Relaxed point defects in La2TiTe4Se (Pnma)

Each is one defect in a periodic cell, named by the atoms that it adds and removes. Nearby atoms may have rearranged, and its site needn't be the most stable one. Unless it was free, the lattice is the bulk crystal's, which may come from another functional.

One interstitial Ti atom (La16Se8Te32Ti9, charge +4), loosely relaxed in r2SCAN+rVV10:
65
Lattice="0 8.9309 -8.0739 0 8.9309 8.0739 12.5175 0 0" pbc="T T T"
La 1.975 8.9 -7.51
Te 5.457 9.294 -6.636
Te 11.718 9.281 -5.5
Te 2.606 6.681 -5.208
Te 2.419 11.175 -5.086
Ti 12.384 6.682 -4.736
La 8.28 8.917 -4.704
Se 6.155 6.68 -4.604
La 4.234 4.42 -3.535
La 4.231 8.941 -3.531
Se 6.304 11.2 -3.516
Ti 0.11 11.132 -3.373
La 4.2 13.339 -3.36
Te 10.093 6.68 -3.049
Te 9.894 11.147 -2.9
Te 0.81 4.819 -2.611
Te 0.808 8.543 -2.612
Te 0.742 13.732 -2.587
Te 7.183 4.675 -1.617
Te 7.181 8.681 -1.619
Te 7.033 13.762 -1.414
Te 3.629 2.286 -1.143
Te 3.627 11.075 -1.142
Te 3.86 6.68 -0.975
Te 3.817 15.608 -1.006
Ti 6.34 2.122 -0.719
Ti 6.339 11.233 -0.719
Se 0.051 2.205 -0.567
La 10.502 4.438 -0.608
La 10.498 8.925 -0.605
Se 0.051 11.153 -0.566
La 10.501 13.352 -0.549
Ti 6.709 6.678 0.015
La 1.847 4.397 0.55
Se 12.405 6.68 0.523
La 1.849 8.962 0.549
Se 12.414 15.61 0.546
La 1.973 13.389 0.565
Ti 6.122 15.611 0.7
Te 8.624 2.257 1.003
Te 8.619 11.101 1.008
Te 8.854 15.611 1.125
Te 8.992 6.68 1.278
Te 5.517 4.155 1.438
Te 5.518 9.198 1.441
Te 5.453 12.998 1.433
Ti 4.637 6.672 1.667
Te 11.677 4.07 2.591
Te 11.681 9.285 2.592
Te 11.72 13.011 2.577
Te 2.427 6.68 3.012
Te 2.421 11.115 2.984
Ti 12.18 6.675 3.396
La 8.281 13.373 3.37
La 8.224 4.432 3.526
La 8.225 8.928 3.524
Se 6.075 6.677 3.77
Se 6.306 11.088 4.565
La 4.201 8.948 4.709
Ti 0.118 11.158 4.705
Te 10.014 6.678 5.119
Te 9.9 11.142 5.173
Te 0.742 8.557 5.49
Te 7.029 8.523 6.656
La 10.503 8.936 7.524

One interstitial Ti atom (La16Se8Te32Ti9, charge +2, atomic moments summing to 1.7 μB), relaxed in r2SCAN+rVV10:
65
Lattice="0 8.9309 -8.0739 0 8.9309 8.0739 12.5175 0 0" pbc="T T T"
La 2.039 8.931 -7.436
Te 5.473 9.296 -6.631
Te 11.722 9.289 -5.506
Te 2.634 6.688 -5.202
Te 2.382 11.196 -5.072
Ti 12.413 6.684 -4.77
Se 6.16 6.688 -4.633
La 8.238 8.913 -4.64
La 4.263 4.426 -3.502
La 4.264 8.949 -3.504
Se 6.34 11.15 -3.473
La 4.249 13.377 -3.455
Ti 0.11 11.06 -3.324
Te 10.094 6.686 -3.097
Te 9.905 11.211 -2.925
Te 0.814 4.832 -2.647
Te 0.812 8.537 -2.649
Te 0.949 13.557 -2.392
Te 7.002 4.82 -1.484
Te 7.002 8.553 -1.484
Te 7.043 13.748 -1.458
Te 3.648 2.252 -1.158
Te 3.646 11.119 -1.16
Te 3.808 6.69 -1.092
Te 3.86 15.617 -1.024
Ti 6.359 2.216 -0.699
La 10.445 4.433 -0.696
La 10.441 8.94 -0.698
Ti 6.357 11.16 -0.699
Se 0.042 2.317 -0.526
Se 0.04 11.052 -0.524
La 10.526 13.351 -0.54
Se 12.327 6.688 0.15
La 1.97 4.474 0.514
La 1.968 8.899 0.514
Ti 5.991 6.686 0.649
La 2.041 13.37 0.641
Se 12.443 15.615 0.555
Ti 6.148 15.619 0.68
Te 8.668 2.25 1.026
Te 8.734 6.69 1.003
Te 8.669 11.127 1.025
Te 8.874 15.618 1.127
Te 5.455 4.079 1.44
Te 5.458 9.293 1.442
Te 5.469 13.011 1.441
Ti 11.02 6.692 2.329
Te 11.775 4.146 2.583
Te 11.773 9.232 2.59
Te 11.724 13.01 2.57
Te 2.672 6.688 2.794
Te 2.386 11.106 3.005
La 8.236 13.394 3.434
La 8.139 4.434 3.461
Se 6.151 6.687 3.461
La 8.141 8.942 3.462
Ti 0.311 6.676 4.063
La 4.248 8.926 4.621
Se 6.34 11.155 4.601
Ti 0.112 11.236 4.752
Te 10.074 6.686 5.045
Te 9.905 11.095 5.149
Te 0.941 8.735 5.681
Te 7.044 8.559 6.617
La 10.524 8.952 7.534

One interstitial Ti atom (La16Se8Te32Ti9, charge +3, atomic moments summing to 0.9 μB), relaxed in r2SCAN+rVV10:
65
Lattice="0 8.9309 -8.0739 0 8.9309 8.0739 12.5175 0 0" pbc="T T T"
La 2.045 8.925 -7.428
Te 5.474 9.295 -6.633
Te 11.717 9.291 -5.501
Te 2.623 6.687 -5.187
Te 2.381 11.201 -5.065
Ti 12.402 6.683 -4.764
Se 6.159 6.688 -4.625
La 8.241 8.911 -4.636
La 4.264 4.428 -3.5
La 4.267 8.947 -3.503
Se 6.34 11.146 -3.466
La 4.257 13.378 -3.457
Ti 0.108 11.044 -3.331
Te 10.093 6.685 -3.07
Te 9.907 11.221 -2.93
Te 0.802 4.838 -2.644
Te 0.803 8.53 -2.646
Te 0.953 13.562 -2.401
Te 7.016 4.814 -1.477
Te 7.018 8.561 -1.476
Te 7.065 13.763 -1.455
Te 3.649 2.239 -1.162
Te 3.649 11.131 -1.163
Te 3.798 6.691 -1.089
Te 3.871 15.616 -1.023
Ti 6.364 2.208 -0.698
La 10.446 4.408 -0.701
La 10.441 8.966 -0.703
Ti 6.363 11.168 -0.699
Se 0.043 2.297 -0.531
Se 0.04 11.073 -0.528
La 10.508 13.356 -0.538
Se 12.355 6.689 0.167
La 1.976 4.451 0.508
La 1.974 8.923 0.51
Ti 5.977 6.686 0.636
Se 12.44 15.614 0.555
La 2.048 13.374 0.651
Ti 6.154 15.619 0.682
Te 8.669 2.248 1.03
Te 8.711 6.687 1.027
Te 8.667 11.129 1.029
Te 8.881 15.617 1.141
Te 5.45 4.081 1.436
Te 5.452 9.292 1.435
Te 5.469 13.012 1.439
Ti 10.991 6.694 2.269
Te 11.761 4.157 2.568
Te 11.753 9.224 2.571
Te 11.721 13.009 2.573
Te 2.652 6.686 2.783
Te 2.383 11.1 3.014
La 8.236 13.396 3.438
La 8.13 4.418 3.463
Se 6.145 6.687 3.459
La 8.129 8.958 3.463
Ti 0.347 6.676 4.105
La 4.256 8.922 4.617
Se 6.338 11.159 4.609
Ti 0.106 11.251 4.744
Te 10.111 6.686 4.994
Te 9.904 11.087 5.146
Te 0.946 8.73 5.672
Te 7.065 8.546 6.62
La 10.508 8.948 7.536

One interstitial Ti atom (La16Se8Te32Ti9, charge +1, atomic moments summing to 2.5 μB), loosely relaxed in r2SCAN+rVV10:
65
Lattice="0 8.9309 -8.0739 0 8.9309 8.0739 12.5175 0 0" pbc="T T T"
La 2.04 8.93 -7.444
Te 5.47 9.289 -6.632
Te 11.721 9.287 -5.508
Te 2.627 6.685 -5.203
Te 2.379 11.184 -5.068
Ti 12.408 6.684 -4.765
Se 6.158 6.687 -4.633
La 8.229 8.914 -4.625
La 4.264 4.432 -3.486
La 4.262 8.939 -3.489
Se 6.332 11.148 -3.472
La 4.252 13.37 -3.47
Ti 0.105 11.07 -3.321
Te 10.09 6.687 -3.088
Te 9.902 11.216 -2.928
Te 0.808 4.827 -2.639
Te 0.808 8.543 -2.639
Te 0.938 13.569 -2.397
Te 7.009 4.817 -1.482
Te 7.01 8.557 -1.483
Te 7.05 13.738 -1.461
Te 3.64 2.233 -1.169
Te 3.639 11.135 -1.17
Te 3.828 6.689 -1.09
Te 3.861 15.616 -1.032
Ti 6.352 2.226 -0.698
La 10.45 4.434 -0.678
La 10.447 8.941 -0.677
Ti 6.352 11.149 -0.699
Se 0.039 2.309 -0.532
Se 0.038 11.061 -0.531
La 10.523 13.354 -0.545
Se 12.329 6.688 0.167
La 1.994 4.476 0.519
La 1.994 8.896 0.521
La 2.04 13.368 0.63
Se 12.442 15.616 0.553
Ti 6.045 6.688 0.682
Ti 6.149 15.617 0.676
Te 8.664 2.237 1.021
Te 8.743 6.689 1.013
Te 8.665 11.143 1.023
Te 8.873 15.618 1.135
Te 5.428 4.061 1.447
Te 5.466 13.014 1.441
Te 5.433 9.314 1.45
Ti 11.002 6.688 2.352
Te 11.799 4.138 2.568
Te 11.803 9.238 2.568
Te 11.719 13.013 2.568
Te 2.698 6.687 2.787
Te 2.385 11.118 3.011
La 8.113 4.434 3.431
La 8.116 8.941 3.433
La 8.228 13.392 3.448
Se 6.161 6.687 3.475
Ti 0.32 6.685 4.036
La 4.253 8.932 4.605
Se 6.334 11.156 4.602
Ti 0.107 11.229 4.754
Te 10.07 6.686 5.037
Te 9.902 11.09 5.144
Te 0.937 8.731 5.68
Te 7.046 8.566 6.613
La 10.52 8.95 7.527

Se in place of one La atom (La15Se9Te32Ti8, charge +1), loosely relaxed in r2SCAN+rVV10:
64
Lattice="0 8.9309 -8.0739 0 8.9309 8.0739 12.5175 0 0" pbc="T T T"
La 2.013 8.916 -7.507
Te 5.465 9.321 -6.621
Te 11.821 9.291 -5.363
Te 2.589 6.711 -5.199
Te 2.389 11.18 -5.023
Ti 12.379 6.591 -4.748
Se 6.136 6.714 -4.637
La 8.256 8.931 -4.596
La 4.151 4.378 -3.579
La 4.313 8.98 -3.491
Se 6.376 11.16 -3.453
La 4.252 13.375 -3.409
Ti 0.111 11.318 -3.239
Te 10.085 6.682 -2.979
Te 9.925 11.188 -2.897
Te 0.699 8.625 -2.722
Te 0.787 4.845 -2.569
Te 0.812 13.855 -2.55
Te 6.746 4.939 -1.47
Te 7.111 8.587 -1.418
Te 7.056 13.768 -1.445
Te 3.638 2.212 -1.172
Te 3.625 11.053 -1.103
Te 4.045 6.593 -1.039
Te 3.859 15.646 -1.026
Ti 6.333 2.231 -0.669
Ti 6.333 11.17 -0.686
La 10.55 4.42 -0.619
Se 0.064 11.241 -0.594
La 10.5 13.419 -0.571
Se 0.103 2.241 -0.531
La 10.56 9.015 -0.502
Se 1.75 8.18 -0.246
La 2.104 4.418 0.631
La 2.016 13.35 0.561
Se 12.414 15.643 0.582
Se 12.506 6.58 0.673
Ti 6.155 15.653 0.684
Ti 6.243 6.795 0.797
Te 8.68 2.277 1.014
Te 8.662 11.198 1.031
Te 8.935 6.673 1.15
Te 8.878 15.674 1.173
Te 5.457 13.045 1.43
Te 5.505 4.132 1.517
Te 5.547 9.328 1.498
Te 11.682 4.251 2.538
Te 11.662 9.312 2.604
Te 11.72 12.988 2.554
Te 2.659 6.687 2.855
Te 2.367 11.091 2.945
Ti 12.474 6.789 3.398
La 8.247 4.504 3.489
Se 6.197 6.72 3.512
La 8.284 8.942 3.471
La 8.208 13.426 3.455
La 4.243 8.946 4.548
Se 6.366 11.193 4.623
Ti 0.165 11.17 4.691
Te 10.132 6.72 5.084
Te 9.893 11.217 5.194
Te 0.81 8.605 5.507
Te 7.043 8.592 6.626
La 10.513 8.946 7.476

Se in place of one La atom (La15Se9Te32Ti8, charge -1), loosely relaxed in r2SCAN+rVV10:
64
Lattice="0 8.9309 -8.0739 0 8.9309 8.0739 12.5175 0 0" pbc="T T T"
La 2.028 8.91 -7.498
Te 5.49 9.291 -6.612
Te 11.783 9.282 -5.459
Te 2.6 6.708 -5.166
Te 2.409 11.154 -5.046
Ti 12.394 6.658 -4.737
Se 6.177 6.693 -4.604
La 8.247 8.925 -4.591
La 4.255 4.435 -3.463
Se 6.371 11.167 -3.467
La 4.295 8.935 -3.412
La 4.259 13.368 -3.439
Ti 0.106 11.251 -3.322
Te 10.141 6.728 -2.977
Te 9.899 11.185 -2.909
Te 0.888 8.652 -2.645
Te 0.817 13.82 -2.58
Te 0.77 4.863 -2.547
Te 7.1 4.813 -1.463
Te 7.047 8.574 -1.458
Te 7.086 13.768 -1.454
Te 3.698 2.172 -1.174
Te 3.639 11.126 -1.107
Te 3.869 6.677 -1.05
Te 3.881 15.639 -1.028
Ti 6.41 2.222 -0.702
Ti 6.325 11.165 -0.697
Se 0.046 11.338 -0.659
La 10.497 4.412 -0.6
La 10.472 13.457 -0.598
Se 0.134 2.249 -0.542
La 10.467 9.062 -0.537
Se 0.737 8.707 0.104
La 2.183 4.441 0.57
La 2.039 13.377 0.576
Se 12.441 15.627 0.564
Ti 6.147 6.713 0.667
Ti 6.177 15.63 0.695
Se 12.469 6.443 0.768
Te 8.692 2.21 1.045
Te 8.65 11.222 1.027
Te 8.885 6.692 1.132
Te 8.895 15.668 1.187
Te 5.518 4.082 1.453
Te 5.558 9.285 1.458
Te 5.482 13.044 1.458
Te 11.681 4.139 2.576
Te 11.705 9.286 2.625
Te 11.739 13.023 2.566
Te 2.685 6.673 2.841
Te 2.416 11.162 2.98
Ti 0.007 6.708 3.392
La 8.242 8.922 3.439
La 8.255 4.508 3.46
Se 6.174 6.689 3.462
La 8.269 13.42 3.489
La 4.248 8.932 4.523
Se 6.378 11.161 4.597
Ti 0.209 11.193 4.703
Te 10.144 6.736 5.054
Te 9.959 11.133 5.16
Te 0.864 8.599 5.503
Te 7.07 8.563 6.609
La 10.568 8.952 7.497

Se in place of one La atom (La15Se9Te32Ti8, charge -3), loosely relaxed in r2SCAN+rVV10:
64
Lattice="0 8.9309 -8.0739 0 8.9309 8.0739 12.5175 0 0" pbc="T T T"
La 2.009 8.913 -7.53
Te 5.463 9.266 -6.623
Te 11.725 9.348 -5.534
Te 2.584 6.671 -5.237
Te 2.415 11.151 -5.098
Ti 12.37 6.781 -4.756
Se 6.151 6.683 -4.617
La 8.238 8.897 -4.586
Se 6.389 11.091 -3.47
La 4.267 4.457 -3.449
La 4.185 8.894 -3.4
Ti 0.104 11.211 -3.366
La 4.382 13.241 -3.361
Te 10.106 6.739 -2.996
Te 9.909 11.117 -2.893
Te 0.734 4.863 -2.609
Te 0.809 8.589 -2.608
Te 0.783 13.802 -2.614
Te 7.082 4.797 -1.463
Te 7.009 8.52 -1.483
Te 7.104 13.737 -1.471
Te 3.667 2.169 -1.202
Te 3.64 11.071 -1.071
Te 3.881 15.638 -1.092
Te 3.837 6.648 -1.021
Ti 6.385 2.201 -0.706
Ti 6.351 11.108 -0.709
Se 0.041 2.22 -0.606
Se 0.09 11.268 -0.62
La 10.508 13.395 -0.627
La 10.492 4.503 -0.517
La 10.756 8.967 -0.502
La 1.92 4.424 0.408
Se 12.441 6.681 0.53
La 1.982 13.405 0.466
Se 12.422 15.66 0.524
Ti 6.156 6.673 0.671
Ti 6.161 15.609 0.677
Te 8.669 2.205 1.05
Te 8.668 11.178 0.983
Te 8.875 6.74 1.142
Te 8.87 15.636 1.169
Te 5.646 9.271 1.446
Te 5.47 13.017 1.439
Te 5.553 4.047 1.457
Se 2.241 8.646 2.148
Te 11.727 4.173 2.57
Te 11.42 9.381 2.631
Te 11.611 13.107 2.564
Te 2.661 6.159 2.857
Te 2.234 11.37 2.978
Ti 0.076 6.873 3.207
La 8.316 4.496 3.436
La 8.246 13.396 3.445
Se 6.152 6.664 3.461
La 8.239 8.939 3.468
La 4.087 8.915 4.395
Se 6.291 11.137 4.581
Ti 0.004 11.203 4.714
Te 10.196 6.716 5.009
Te 9.826 11.222 5.26
Te 0.826 8.625 5.454
Te 7.104 8.546 6.621
La 10.497 8.927 7.487

Se in place of one La atom (La15Se9Te32Ti8, charge -2, atomic moments summing to 0.7 μB), loosely relaxed in r2SCAN+rVV10:
64
Lattice="0 8.9309 -8.0739 0 8.9309 8.0739 12.5175 0 0" pbc="T T T"
La 2.016 8.913 -7.53
Te 5.465 9.268 -6.625
Te 11.737 9.339 -5.513
Te 2.584 6.682 -5.221
Te 2.42 11.146 -5.083
Ti 12.362 6.761 -4.752
Se 6.149 6.685 -4.619
La 8.236 8.897 -4.592
Se 6.399 11.093 -3.468
La 4.28 4.459 -3.447
La 4.21 8.896 -3.399
Ti 0.111 11.217 -3.362
La 4.392 13.239 -3.353
Te 10.092 6.736 -2.989
Te 9.913 11.122 -2.905
Te 0.748 4.852 -2.633
Te 0.824 8.599 -2.631
Te 0.803 13.792 -2.616
Te 7.08 4.79 -1.454
Te 7.022 8.526 -1.469
Te 7.109 13.742 -1.467
Te 3.662 2.169 -1.208
Te 3.628 11.061 -1.07
Te 3.878 15.639 -1.082
Te 3.843 6.654 -1.009
Ti 6.38 2.187 -0.705
Ti 6.338 11.117 -0.71
Se 0.032 2.222 -0.589
Se 0.071 11.27 -0.589
La 10.498 13.399 -0.627
La 10.487 4.501 -0.528
La 10.727 8.97 -0.507
La 1.935 4.416 0.409
Se 12.46 6.682 0.466
La 1.99 13.403 0.472
Se 12.428 15.658 0.516
Ti 6.161 6.674 0.669
Ti 6.163 15.612 0.675
Te 8.666 2.211 1.047
Te 8.653 11.176 0.979
Te 8.878 6.74 1.149
Te 8.875 15.636 1.17
Te 5.646 9.278 1.439
Te 5.468 13.021 1.439
Te 5.546 4.042 1.454
Se 2.25 8.644 2.135
Te 11.72 4.201 2.566
Te 11.428 9.386 2.625
Te 11.606 13.097 2.572
Te 2.636 6.15 2.888
Te 2.237 11.365 2.987
Ti 0.065 6.891 3.203
La 8.31 4.501 3.438
La 8.238 13.397 3.443
Se 6.142 6.666 3.455
La 8.233 8.936 3.469
La 4.087 8.915 4.4
Se 6.291 11.131 4.581
Ti 0.004 11.199 4.708
Te 10.194 6.721 5.012
Te 9.821 11.216 5.252
Te 0.829 8.626 5.444
Te 7.106 8.537 6.621
La 10.489 8.927 7.483

Se in place of one Ti atom (La16Se9Te32Ti7, charge +2), relaxed in r2SCAN+rVV10:
64
Lattice="0 8.9309 -8.0739 0 8.9309 8.0739 12.5175 0 0" pbc="T T T"
La 2.036 8.9 -7.528
Te 5.466 9.303 -6.622
Te 11.755 9.173 -5.622
Te 2.622 6.701 -5.163
Te 2.518 11.163 -5.188
Ti 12.427 6.689 -4.656
Se 6.167 6.711 -4.607
La 8.253 8.929 -4.596
Se 0.076 11.162 -3.848
La 4.297 4.46 -3.452
La 4.274 8.937 -3.451
Se 6.364 11.163 -3.453
La 4.271 13.388 -3.45
Te 10.097 6.694 -3.014
Te 9.942 11.16 -2.874
Te 0.795 4.868 -2.568
Te 0.828 8.65 -2.511
Te 0.824 13.677 -2.507
Te 7.051 4.83 -1.44
Te 7.054 8.565 -1.44
Te 7.055 13.76 -1.437
Te 3.642 2.232 -1.174
Te 3.603 11.162 -1.177
Te 3.859 6.709 -1.03
Te 3.86 15.617 -1.03
Ti 6.365 2.232 -0.682
Ti 6.336 11.162 -0.684
Se 0.083 2.232 -0.604
La 10.491 4.46 -0.624
La 10.508 13.379 -0.551
La 10.51 8.947 -0.55
Se 0.023 11.163 -0.066
La 2.035 4.495 0.545
Se 12.423 6.731 0.555
La 2.042 8.934 0.615
La 2.043 13.392 0.615
Se 12.421 15.596 0.557
Ti 6.166 6.688 0.696
Ti 6.166 15.638 0.696
Te 8.676 2.232 1.025
Te 8.648 11.163 1.033
Te 8.883 6.695 1.163
Te 8.883 15.633 1.163
Te 5.467 13.036 1.449
Te 5.463 4.092 1.45
Te 5.47 9.29 1.45
Te 11.753 4.224 2.452
Te 11.753 9.292 2.69
Te 11.753 13.033 2.69
Te 2.622 6.695 2.911
Te 2.456 11.162 3.071
Ti 12.427 6.705 3.418
La 8.254 4.466 3.478
Se 6.166 6.684 3.466
La 8.221 8.911 3.468
La 8.22 13.417 3.467
La 4.295 8.934 4.622
Se 6.371 11.163 4.617
Ti 0.134 11.162 4.749
Te 10.099 6.704 5.061
Te 9.899 11.165 5.144
Te 0.792 8.523 5.507
Te 7.049 8.565 6.632
La 10.49 8.937 7.45

Se in place of one Ti atom (La16Se9Te32Ti7, charge -2), loosely relaxed in r2SCAN+rVV10:
64
Lattice="0 8.9309 -8.0739 0 8.9309 8.0739 12.5175 0 0" pbc="T T T"
La 1.949 8.914 -7.509
Te 5.453 9.288 -6.621
Te 11.6 9.233 -5.544
Te 2.609 6.671 -5.241
Te 2.419 11.164 -5.156
Ti 12.38 6.704 -4.773
Se 6.158 6.693 -4.602
La 8.288 8.947 -4.589
La 4.261 4.449 -3.487
La 4.242 8.93 -3.48
Se 6.265 11.163 -3.547
La 4.24 13.397 -3.483
Te 10.125 6.697 -3.007
Se 0.753 11.163 -2.907
Te 9.702 11.16 -2.744
Te 0.792 4.829 -2.585
Te 0.896 8.424 -2.556
Te 0.891 13.901 -2.554
Te 7.054 8.52 -1.461
Te 7.053 13.81 -1.462
Te 7.056 4.817 -1.447
Te 3.632 2.231 -1.17
Te 3.743 11.167 -1.154
Te 3.884 6.661 -1.029
Te 3.885 15.662 -1.029
Ti 6.505 11.165 -0.752
Ti 6.343 2.231 -0.691
Se 0.071 2.231 -0.565
La 10.507 8.962 -0.58
La 10.507 13.364 -0.58
La 10.514 4.48 -0.546
Se 0.061 11.164 -0.348
Se 12.439 6.755 0.538
La 2.027 8.919 0.521
La 2.025 13.409 0.524
Se 12.44 15.572 0.537
La 1.946 4.481 0.564
Ti 6.16 6.698 0.699
Ti 6.159 15.629 0.699
Te 8.645 2.231 1.02
Te 8.685 11.161 1.094
Te 8.859 6.719 1.17
Te 8.858 15.606 1.169
Te 5.507 9.307 1.436
Te 5.506 13.02 1.434
Te 5.449 4.108 1.452
Te 11.594 4.164 2.528
Te 11.708 9.286 2.593
Te 11.711 13.039 2.593
Te 2.602 6.727 2.833
Te 2.404 11.163 3
Ti 12.375 6.691 3.302
La 8.286 4.446 3.486
Se 6.158 6.702 3.471
La 8.254 8.912 3.485
La 8.254 13.413 3.485
La 4.261 8.944 4.588
Se 6.348 11.162 4.61
Ti 0.105 11.162 4.738
Te 10.121 6.695 5.068
Te 9.898 11.163 5.222
Te 0.796 8.565 5.489
Te 7.055 8.576 6.626
La 10.515 8.914 7.528

Se in place of one Ti atom (La16Se9Te32Ti7, charge +1, atomic moments summing to 0.7 μB), relaxed in r2SCAN+rVV10:
64
Lattice="0 8.9309 -8.0739 0 8.9309 8.0739 12.5175 0 0" pbc="T T T"
La 2.034 8.898 -7.533
Te 5.472 9.298 -6.618
Te 11.759 9.168 -5.614
Te 2.626 6.7 -5.179
Te 2.511 11.163 -5.181
Ti 12.436 6.668 -4.658
Se 6.17 6.705 -4.602
La 8.253 8.926 -4.592
Se 0.067 11.163 -3.823
La 4.284 4.457 -3.461
Se 6.353 11.162 -3.458
La 4.264 13.39 -3.45
La 4.264 8.934 -3.45
Te 10.106 6.709 -3.001
Te 9.934 11.16 -2.874
Te 0.804 4.851 -2.564
Te 0.818 8.615 -2.519
Te 0.815 13.714 -2.519
Te 7.048 4.83 -1.443
Te 7.05 8.568 -1.445
Te 7.051 13.755 -1.441
Te 3.652 2.232 -1.17
Te 3.612 11.161 -1.177
Te 3.866 6.71 -1.033
Te 3.868 15.615 -1.032
Ti 6.371 2.232 -0.683
Ti 6.345 11.161 -0.686
Se 0.087 2.232 -0.596
La 10.495 4.463 -0.622
La 10.528 8.955 -0.538
La 10.528 13.369 -0.538
Se 0.052 11.162 -0.125
La 2.034 4.497 0.54
Se 12.418 6.715 0.561
La 2.027 8.937 0.608
La 2.027 13.388 0.608
Se 12.418 15.611 0.563
Ti 6.166 6.696 0.699
Ti 6.168 15.63 0.7
Te 8.679 2.232 1.031
Te 8.645 11.162 1.042
Te 8.882 6.694 1.165
Te 8.884 15.634 1.164
Te 5.472 4.097 1.454
Te 5.468 9.295 1.459
Te 5.467 13.031 1.458
Te 11.758 4.228 2.458
Te 11.73 9.283 2.665
Te 11.726 13.045 2.666
Te 2.625 6.695 2.895
Te 2.423 11.163 3.063
Ti 12.435 6.728 3.415
La 8.253 4.469 3.483
Se 6.17 6.69 3.471
La 8.241 8.908 3.474
La 8.241 13.418 3.474
La 4.286 8.937 4.613
Se 6.368 11.164 4.614
Ti 0.112 11.163 4.75
Te 10.106 6.688 5.074
Te 9.89 11.163 5.173
Te 0.806 8.544 5.509
Te 7.047 8.564 6.63
La 10.496 8.933 7.452

Te in place of one La atom (La15Se8Te33Ti8, charge +1), loosely relaxed in r2SCAN+rVV10:
64
Lattice="0 8.9309 -8.0739 0 8.9309 8.0739 12.5175 0 0" pbc="T T T"
La 2.01 8.91 -7.515
Te 5.47 9.31 -6.624
Te 11.807 9.261 -5.394
Te 2.595 6.705 -5.193
Te 2.396 11.175 -5.053
Ti 12.385 6.585 -4.757
Se 6.149 6.708 -4.616
La 8.261 8.921 -4.594
La 4.196 4.414 -3.529
La 4.311 8.969 -3.51
Se 6.364 11.167 -3.456
La 4.248 13.38 -3.442
Ti 0.11 11.285 -3.293
Te 10.114 6.682 -2.991
Te 9.92 11.185 -2.895
Te 0.733 8.644 -2.686
Te 0.78 4.833 -2.575
Te 0.82 13.828 -2.565
Te 6.889 4.885 -1.467
Te 7.113 8.585 -1.431
Te 7.039 13.764 -1.445
Te 3.641 2.221 -1.167
Te 3.634 11.061 -1.118
Te 3.94 6.705 -1
Te 3.864 15.635 -1.034
Ti 6.348 2.236 -0.684
Ti 6.352 11.163 -0.678
La 10.507 4.407 -0.613
Se 0.094 11.243 -0.628
La 10.486 13.416 -0.566
Se 0.094 2.233 -0.535
La 10.521 8.991 -0.527
Te 1.819 8.573 0.043
La 2.05 4.43 0.604
Se 12.467 6.645 0.631
La 2.026 13.375 0.571
Se 12.418 15.622 0.565
Ti 6.156 15.646 0.69
Ti 6.229 6.756 0.752
Te 8.671 2.241 1.031
Te 8.664 11.187 1.034
Te 8.928 6.677 1.162
Te 8.876 15.653 1.178
Te 5.461 13.042 1.446
Te 5.491 4.123 1.481
Te 5.545 9.304 1.489
Te 11.705 4.19 2.548
Te 11.726 12.978 2.546
Te 11.699 9.307 2.599
Te 2.617 6.699 2.851
Te 2.398 11.13 2.968
Ti 12.428 6.746 3.388
La 8.238 4.489 3.478
Se 6.171 6.703 3.49
La 8.259 8.925 3.47
La 8.222 13.415 3.476
La 4.24 8.951 4.561
Se 6.356 11.178 4.611
Ti 0.169 11.16 4.693
Te 10.115 6.712 5.074
Te 9.909 11.172 5.171
Te 0.795 8.586 5.507
Te 7.044 8.582 6.623
La 10.516 8.939 7.488

Te in place of one La atom (La15Se8Te33Ti8, charge -1), relaxed in r2SCAN+rVV10:
64
Lattice="0 8.9309 -8.0739 0 8.9309 8.0739 12.5175 0 0" pbc="T T T"
La 2.025 8.912 -7.502
Te 5.476 9.285 -6.614
Te 11.769 9.281 -5.467
Te 2.6 6.695 -5.175
Te 2.406 11.163 -5.066
Ti 12.387 6.651 -4.751
Se 6.174 6.685 -4.607
La 8.246 8.918 -4.573
La 4.262 4.429 -3.468
Se 6.369 11.162 -3.471
La 4.261 13.371 -3.454
La 4.293 8.936 -3.427
Ti 0.093 11.28 -3.339
Te 10.142 6.719 -2.974
Te 9.898 11.158 -2.871
Te 0.876 8.678 -2.688
Te 0.766 4.86 -2.559
Te 0.826 13.847 -2.599
Te 7.091 4.805 -1.464
Te 7.041 8.565 -1.459
Te 7.08 13.761 -1.453
Te 3.68 2.185 -1.182
Te 3.884 6.657 -1.06
Te 3.654 11.151 -1.134
Te 3.882 15.64 -1.036
Ti 6.393 2.216 -0.702
Ti 6.34 11.152 -0.699
Se 0.058 11.413 -0.689
La 10.483 4.405 -0.593
La 10.437 13.456 -0.586
Se 0.12 2.25 -0.54
La 10.609 9.019 -0.502
Te 1.077 8.816 0.198
La 2.142 4.447 0.566
La 2.047 13.4 0.564
Se 12.435 15.622 0.558
Se 12.434 6.475 0.728
Ti 6.15 6.704 0.669
Ti 6.172 15.625 0.695
Te 8.677 2.205 1.047
Te 8.666 11.181 1.021
Te 8.886 6.701 1.133
Te 8.886 15.672 1.191
Te 5.513 4.079 1.451
Te 5.537 9.276 1.452
Te 5.495 13.031 1.457
Te 11.658 4.129 2.595
Te 11.727 13.016 2.562
Te 11.663 9.291 2.677
Te 2.67 6.659 2.848
Te 2.395 11.166 2.984
Ti 12.491 6.703 3.386
La 8.228 8.915 3.441
La 8.263 4.497 3.47
Se 6.169 6.683 3.461
La 8.269 13.407 3.479
La 4.239 8.931 4.524
Se 6.366 11.153 4.594
Ti 0.181 11.186 4.72
Te 10.132 6.733 5.069
Te 9.932 11.133 5.177
Te 0.859 8.594 5.51
Te 7.062 8.56 6.612
La 10.559 8.949 7.505
